Relaxed surfaces of Ni6Pt (C2/m)

Miller indices refer to the conventional cell with roughly a = 11.0 Å, b = 2.6 Å, c = 6.2 Å, beta = 111.4°. A slab's termination, or an adsorbate's site, needn't be the most stable one. Unless it was free, the lattice is the bulk crystal's, which may come from another functional.

A (31-1) slab (30 Ni and 5 Pt atoms, net moment 23.1 μB), relaxed in RPBE:
35
Lattice="6.7696 0 0 -3.3753 5.8919 0 0 0 22.7142" pbc="T T F"
Pt -0.371 5.313 7.034
Ni 5.412 0.284 7.224
Ni 1.004 1.167 7.179
Ni 3.45 1.977 7.23
Ni -0.921 2.776 7.217
Ni 1.536 3.609 7.217
Ni 3.894 4.442 7.176
Ni -0.473 1.444 9.237
Ni 2.422 4.73 9.241
Pt -1.868 5.602 9.228
Ni 3.946 0.574 9.274
Ni 1.98 2.272 9.276
Ni 4.375 3.049 9.272
Ni 0.067 3.886 9.269
Ni 4.81 1.724 11.337
Ni 0.933 5.023 11.334
Pt 0 0 11.357
Ni 2.461 0.869 11.38
Ni 0.499 2.561 11.353
Ni 2.895 3.331 11.361
Ni -1.416 4.168 11.377
Ni 3.327 2.005 13.446
Ni -0.981 2.843 13.442
Ni 1.414 3.62 13.438
Ni -0.551 5.318 13.441
Pt 5.262 0.289 13.486
Ni 0.972 1.162 13.474
Ni 3.868 4.448 13.477
Ni -0.5 1.45 15.539
Ni 1.859 2.283 15.497
Ni 4.316 3.116 15.497
Ni -0.056 3.915 15.484
Ni 2.39 4.725 15.535
Ni -2.018 5.608 15.49
Pt 3.765 0.579 15.681

A (31-1) slab with N added as an adsorbate (1 N, 30 Ni and 5 Pt atoms, net moment 20.6 μB), relaxed in RPBE with the first 21 atoms held:
36
Lattice="6.7696 0 0 -3.3753 5.8919 0 0 0 22.7142" pbc="T T F"
Pt -0.371 5.313 5.784
Ni 1.004 1.167 5.929
Ni 3.894 4.442 5.926
Ni 5.412 0.284 5.974
Ni 3.45 1.977 5.98
Ni -0.921 2.776 5.967
Ni 1.536 3.609 5.967
Ni 3.946 0.574 8.024
Ni -0.473 1.444 7.987
Ni 1.98 2.272 8.026
Ni 4.375 3.049 8.022
Ni 0.067 3.886 8.019
Ni 2.422 4.73 7.991
Pt -1.868 5.602 7.978
Pt 0 0 10.107
Ni 2.461 0.869 10.13
Ni 4.81 1.724 10.087
Ni 0.499 2.561 10.103
Ni 2.895 3.331 10.111
Ni -1.416 4.168 10.127
Ni 0.933 5.023 10.084
Pt 5.264 0.301 12.24
Ni 0.971 1.159 12.222
Ni 3.313 1.996 12.196
Ni -0.981 2.849 12.188
Ni 1.416 3.617 12.188
Ni 3.863 4.44 12.211
Ni -0.545 5.309 12.192
Ni 4.246 3.107 14.224
Ni -2.012 5.547 14.217
Ni 2.411 4.755 14.272
Pt 3.749 0.565 14.415
Ni -0.535 1.396 14.414
Ni 1.86 2.267 14.375
Ni -0.093 3.927 14.364
N 0.412 2.551 15.33

A (31-1) slab with N added as an adsorbate (1 N, 30 Ni and 5 Pt atoms, net moment 20.5 μB), relaxed in RPBE with the first 21 atoms held:
36
Lattice="6.7696 0 0 -3.3753 5.8919 0 0 0 22.7142" pbc="T T F"
Pt -0.371 5.313 5.784
Ni 1.004 1.167 5.929
Ni 3.894 4.442 5.926
Ni 5.412 0.284 5.974
Ni 3.45 1.977 5.98
Ni -0.921 2.776 5.967
Ni 1.536 3.609 5.967
Ni 3.946 0.574 8.024
Ni -0.473 1.444 7.987
Ni 1.98 2.272 8.026
Ni 4.375 3.049 8.022
Ni 0.067 3.886 8.019
Ni 2.422 4.73 7.991
Pt -1.868 5.602 7.978
Pt 0 0 10.107
Ni 2.461 0.869 10.13
Ni 4.81 1.724 10.087
Ni 0.499 2.561 10.103
Ni 2.895 3.331 10.111
Ni -1.416 4.168 10.127
Ni 0.933 5.023 10.084
Pt 5.265 0.283 12.243
Ni 0.969 1.155 12.223
Ni 3.329 2.01 12.2
Ni -0.988 2.847 12.191
Ni 1.419 3.622 12.187
Ni 3.876 4.442 12.187
Ni -0.558 5.323 12.194
Ni 1.823 2.269 14.229
Ni -0.025 3.926 14.212
Ni -0.518 1.508 14.274
Pt 3.76 0.599 14.433
Ni 4.315 3.107 14.357
Ni 2.339 4.767 14.396
Ni -2.005 5.656 14.362
N 3.822 4.507 15.291

A (31-1) slab with O added as an adsorbate (30 Ni, 1 O and 5 Pt atoms, net moment 22.3 μB), relaxed in RPBE with the first 21 atoms held:
36
Lattice="6.7696 0 0 -3.3753 5.8919 0 0 0 22.7142" pbc="T T F"
Pt -0.371 5.313 5.784
Ni 1.004 1.167 5.929
Ni 3.894 4.442 5.926
Ni 5.412 0.284 5.974
Ni 3.45 1.977 5.98
Ni -0.921 2.776 5.967
Ni 1.536 3.609 5.967
Ni 3.946 0.574 8.024
Ni -0.473 1.444 7.987
Ni 1.98 2.272 8.026
Ni 4.375 3.049 8.022
Ni 0.067 3.886 8.019
Ni 2.422 4.73 7.991
Pt -1.868 5.602 7.978
Pt 0 0 10.107
Ni 2.461 0.869 10.13
Ni 4.81 1.724 10.087
Ni 0.499 2.561 10.103
Ni 2.895 3.331 10.111
Ni -1.416 4.168 10.127
Ni 0.933 5.023 10.084
Pt 5.269 0.308 12.239
Ni 0.977 1.161 12.221
Ni 3.308 1.997 12.203
Ni -0.977 2.849 12.189
Ni 1.416 3.62 12.19
Ni 3.866 4.44 12.206
Ni -0.537 5.3 12.198
Ni 4.252 3.104 14.219
Ni -2.002 5.544 14.21
Ni 1.877 2.28 14.349
Ni -0.094 3.927 14.343
Ni 2.417 4.76 14.268
Pt 3.752 0.566 14.399
Ni -0.521 1.392 14.37
O 0.42 2.54 15.442

A (31-1) slab with O added as an adsorbate (30 Ni, 1 O and 5 Pt atoms, net moment 22.7 μB), relaxed in RPBE with the first 21 atoms held:
36
Lattice="6.7696 0 0 -3.3753 5.8919 0 0 0 22.7142" pbc="T T F"
Pt -0.371 5.313 5.784
Ni 1.004 1.167 5.929
Ni 3.894 4.442 5.926
Ni 5.412 0.284 5.974
Ni 3.45 1.977 5.98
Ni -0.921 2.776 5.967
Ni 1.536 3.609 5.967
Ni 3.946 0.574 8.024
Ni -0.473 1.444 7.987
Ni 1.98 2.272 8.026
Ni 4.375 3.049 8.022
Ni 0.067 3.886 8.019
Ni 2.422 4.73 7.991
Pt -1.868 5.602 7.978
Pt 0 0 10.107
Ni 2.461 0.869 10.13
Ni 4.81 1.724 10.087
Ni 0.499 2.561 10.103
Ni 2.895 3.331 10.111
Ni -1.416 4.168 10.127
Ni 0.933 5.023 10.084
Pt 5.262 0.276 12.24
Ni 0.971 1.155 12.222
Ni 3.337 2.017 12.2
Ni -0.993 2.846 12.188
Ni 1.415 3.625 12.182
Ni 3.874 4.448 12.206
Ni -0.564 5.33 12.192
Ni 1.824 2.272 14.217
Ni -0.018 3.94 14.196
Ni -0.529 1.52 14.257
Pt 3.754 0.609 14.405
Ni 4.322 3.129 14.363
Ni 2.345 4.762 14.394
Ni -2.019 5.667 14.363
O 3.823 4.52 15.469

A (31-1) slab with H added as an adsorbate (1 H, 30 Ni and 5 Pt atoms, net moment 22.3 μB), relaxed in RPBE with the first 21 atoms held:
36
Lattice="6.7696 0 0 -3.3753 5.8919 0 0 0 22.7142" pbc="T T F"
Pt -0.371 5.313 5.784
Ni 1.004 1.167 5.929
Ni 3.894 4.442 5.926
Ni 5.412 0.284 5.974
Ni 3.45 1.977 5.98
Ni -0.921 2.776 5.967
Ni 1.536 3.609 5.967
Ni 3.946 0.574 8.024
Ni -0.473 1.444 7.987
Ni 1.98 2.272 8.026
Ni 4.375 3.049 8.022
Ni 0.067 3.886 8.019
Ni 2.422 4.73 7.991
Pt -1.868 5.602 7.978
Pt 0 0 10.107
Ni 2.461 0.869 10.13
Ni 4.81 1.724 10.087
Ni 0.499 2.561 10.103
Ni 2.895 3.331 10.111
Ni -1.416 4.168 10.127
Ni 0.933 5.023 10.084
Pt 5.265 0.298 12.237
Ni 0.973 1.162 12.221
Ni 3.318 2.003 12.199
Ni -0.982 2.846 12.187
Ni 1.416 3.622 12.185
Ni 3.868 4.447 12.223
Ni -0.545 5.312 12.194
Ni 4.294 3.115 14.241
Ni -2.017 5.588 14.234
Ni -0.513 1.436 14.309
Ni 1.863 2.278 14.278
Ni -0.067 3.921 14.267
Ni 2.398 4.735 14.282
Pt 3.759 0.573 14.415
H 0.429 2.547 15.177

A (31-1) slab with H added as an adsorbate (1 H, 30 Ni and 5 Pt atoms, net moment 22.4 μB), relaxed in RPBE with the first 21 atoms held:
36
Lattice="6.7696 0 0 -3.3753 5.8919 0 0 0 22.7142" pbc="T T F"
Pt -0.371 5.313 5.784
Ni 1.004 1.167 5.929
Ni 3.894 4.442 5.926
Ni 5.412 0.284 5.974
Ni 3.45 1.977 5.98
Ni -0.921 2.776 5.967
Ni 1.536 3.609 5.967
Ni 3.946 0.574 8.024
Ni -0.473 1.444 7.987
Ni 1.98 2.272 8.026
Ni 4.375 3.049 8.022
Ni 0.067 3.886 8.019
Ni 2.422 4.73 7.991
Pt -1.868 5.602 7.978
Pt 0 0 10.107
Ni 2.461 0.869 10.13
Ni 4.81 1.724 10.087
Ni 0.499 2.561 10.103
Ni 2.895 3.331 10.111
Ni -1.416 4.168 10.127
Ni 0.933 5.023 10.084
Pt 5.26 0.284 12.235
Ni 0.971 1.162 12.223
Ni 3.328 2.008 12.196
Ni -0.987 2.842 12.193
Ni 1.412 3.622 12.188
Ni 3.869 4.448 12.22
Ni -0.557 5.322 12.19
Ni 1.842 2.276 14.241
Ni -0.042 3.924 14.225
Ni -0.514 1.476 14.28
Ni 4.307 3.126 14.287
Ni 2.38 4.74 14.316
Ni -2.021 5.618 14.278
Pt 3.759 0.59 14.414
H 3.822 4.499 15.189

A (31-1) slab with H added as an adsorbate (1 H, 30 Ni and 5 Pt atoms, net moment 22.6 μB), relaxed in RPBE with the first 21 atoms held:
36
Lattice="6.7696 0 0 -3.3753 5.8919 0 0 0 22.7142" pbc="T T F"
Pt -0.371 5.313 5.784
Ni 1.004 1.167 5.929
Ni 3.894 4.442 5.926
Ni 5.412 0.284 5.974
Ni 3.45 1.977 5.98
Ni -0.921 2.776 5.967
Ni 1.536 3.609 5.967
Ni 3.946 0.574 8.024
Ni -0.473 1.444 7.987
Ni 1.98 2.272 8.026
Ni 4.375 3.049 8.022
Ni 0.067 3.886 8.019
Ni 2.422 4.73 7.991
Pt -1.868 5.602 7.978
Pt 0 0 10.107
Ni 2.461 0.869 10.13
Ni 4.81 1.724 10.087
Ni 0.499 2.561 10.103
Ni 2.895 3.331 10.111
Ni -1.416 4.168 10.127
Ni 0.933 5.023 10.084
Pt 5.253 0.291 12.242
Ni 0.964 1.167 12.22
Ni 3.322 2.007 12.195
Ni -0.986 2.845 12.19
Ni 1.415 3.619 12.193
Ni 3.867 4.458 12.23
Ni -0.557 5.322 12.189
Ni 4.318 3.13 14.241
Ni -0.058 3.909 14.226
Ni -0.518 1.457 14.286
Ni 1.841 2.291 14.269
Ni 2.388 4.724 14.281
Ni -2.036 5.61 14.263
Pt 3.785 0.577 14.466
H 2.254 0.872 15.305

A (31-1) slab with CH3 added as an adsorbate (1 C, 3 H, 30 Ni and 5 Pt atoms, net moment 22.6 μB), relaxed in RPBE with the first 21 atoms held:
39
Lattice="6.7696 0 0 -3.3753 5.8919 0 0 0 22.7142" pbc="T T F"
Pt -0.371 5.313 5.784
Ni 1.004 1.167 5.929
Ni 3.894 4.442 5.926
Ni 5.412 0.284 5.974
Ni 3.45 1.977 5.98
Ni -0.921 2.776 5.967
Ni 1.536 3.609 5.967
Ni 3.946 0.574 8.024
Ni -0.473 1.444 7.987
Ni 1.98 2.272 8.026
Ni 4.375 3.049 8.022
Ni 0.067 3.886 8.019
Ni 2.422 4.73 7.991
Pt -1.868 5.602 7.978
Pt 0 0 10.107
Ni 2.461 0.869 10.13
Ni 4.81 1.724 10.087
Ni 0.499 2.561 10.103
Ni 2.895 3.331 10.111
Ni -1.416 4.168 10.127
Ni 0.933 5.023 10.084
Ni 0.973 1.159 12.214
Ni 3.339 1.991 12.201
Ni -0.97 2.842 12.18
Ni 1.428 3.62 12.178
Ni 3.875 4.451 12.219
Ni -0.54 5.333 12.197
Pt 5.242 0.292 12.264
Ni 1.896 2.268 14.224
Ni 4.346 3.106 14.223
Ni -0.016 3.913 14.21
Ni -1.975 5.601 14.22
Ni -0.462 1.456 14.27
Ni 2.432 4.717 14.269
Pt 3.807 0.571 14.636
C 3.737 0.572 16.729
H 4.768 0.557 17.105
H 3.226 1.476 17.082
H -0.174 5.573 17.079

A (31-1) slab with CH3 added as an adsorbate (1 C, 3 H, 30 Ni and 5 Pt atoms, net moment 22.3 μB), relaxed in RPBE with the first 21 atoms held:
39
Lattice="6.7696 0 0 -3.3753 5.8919 0 0 0 22.7142" pbc="T T F"
Pt -0.371 5.313 5.784
Ni 1.004 1.167 5.929
Ni 3.894 4.442 5.926
Ni 5.412 0.284 5.974
Ni 3.45 1.977 5.98
Ni -0.921 2.776 5.967
Ni 1.536 3.609 5.967
Ni 3.946 0.574 8.024
Ni -0.473 1.444 7.987
Ni 1.98 2.272 8.026
Ni 4.375 3.049 8.022
Ni 0.067 3.886 8.019
Ni 2.422 4.73 7.991
Pt -1.868 5.602 7.978
Pt 0 0 10.107
Ni 2.461 0.869 10.13
Ni 4.81 1.724 10.087
Ni 0.499 2.561 10.103
Ni 2.895 3.331 10.111
Ni -1.416 4.168 10.127
Ni 0.933 5.023 10.084
Pt 5.273 0.31 12.243
Ni 0.976 1.16 12.223
Ni 3.306 1.997 12.205
Ni -0.977 2.845 12.189
Ni 1.418 3.622 12.189
Ni 3.87 4.44 12.204
Ni -0.533 5.297 12.2
Ni 4.273 3.103 14.216
Ni -2.007 5.556 14.208
Ni -0.508 1.419 14.339
Ni 1.852 2.273 14.303
Ni -0.068 3.896 14.292
Ni 2.411 4.737 14.259
Pt 3.756 0.561 14.415
C 0.421 2.517 15.889
H -0.242 1.731 16.323
H 1.428 2.342 16.331
H 0.061 3.485 16.307

A (31-1) slab with CH3 added as an adsorbate (1 C, 3 H, 30 Ni and 5 Pt atoms, net moment 22.4 μB), relaxed in RPBE with the first 21 atoms held:
39
Lattice="6.7696 0 0 -3.3753 5.8919 0 0 0 22.7142" pbc="T T F"
Pt -0.371 5.313 5.784
Ni 1.004 1.167 5.929
Ni 3.894 4.442 5.926
Ni 5.412 0.284 5.974
Ni 3.45 1.977 5.98
Ni -0.921 2.776 5.967
Ni 1.536 3.609 5.967
Ni 3.946 0.574 8.024
Ni -0.473 1.444 7.987
Ni 1.98 2.272 8.026
Ni 4.375 3.049 8.022
Ni 0.067 3.886 8.019
Ni 2.422 4.73 7.991
Pt -1.868 5.602 7.978
Pt 0 0 10.107
Ni 2.461 0.869 10.13
Ni 4.81 1.724 10.087
Ni 0.499 2.561 10.103
Ni 2.895 3.331 10.111
Ni -1.416 4.168 10.127
Ni 0.933 5.023 10.084
Pt 5.26 0.275 12.238
Ni 0.976 1.155 12.223
Ni 3.339 2.014 12.198
Ni -0.994 2.843 12.188
Ni 1.413 3.625 12.182
Ni 3.869 4.454 12.23
Ni -0.562 5.33 12.192
Ni 1.836 2.278 14.216
Ni -0.023 3.936 14.197
Ni -0.519 1.506 14.253
Ni 4.309 3.159 14.317
Ni -2.034 5.621 14.318
Pt 3.758 0.605 14.408
Ni 2.401 4.758 14.352
C 3.807 4.505 15.929
H -2.322 5.316 16.346
H 4.185 3.553 16.366
H 2.792 4.663 16.364
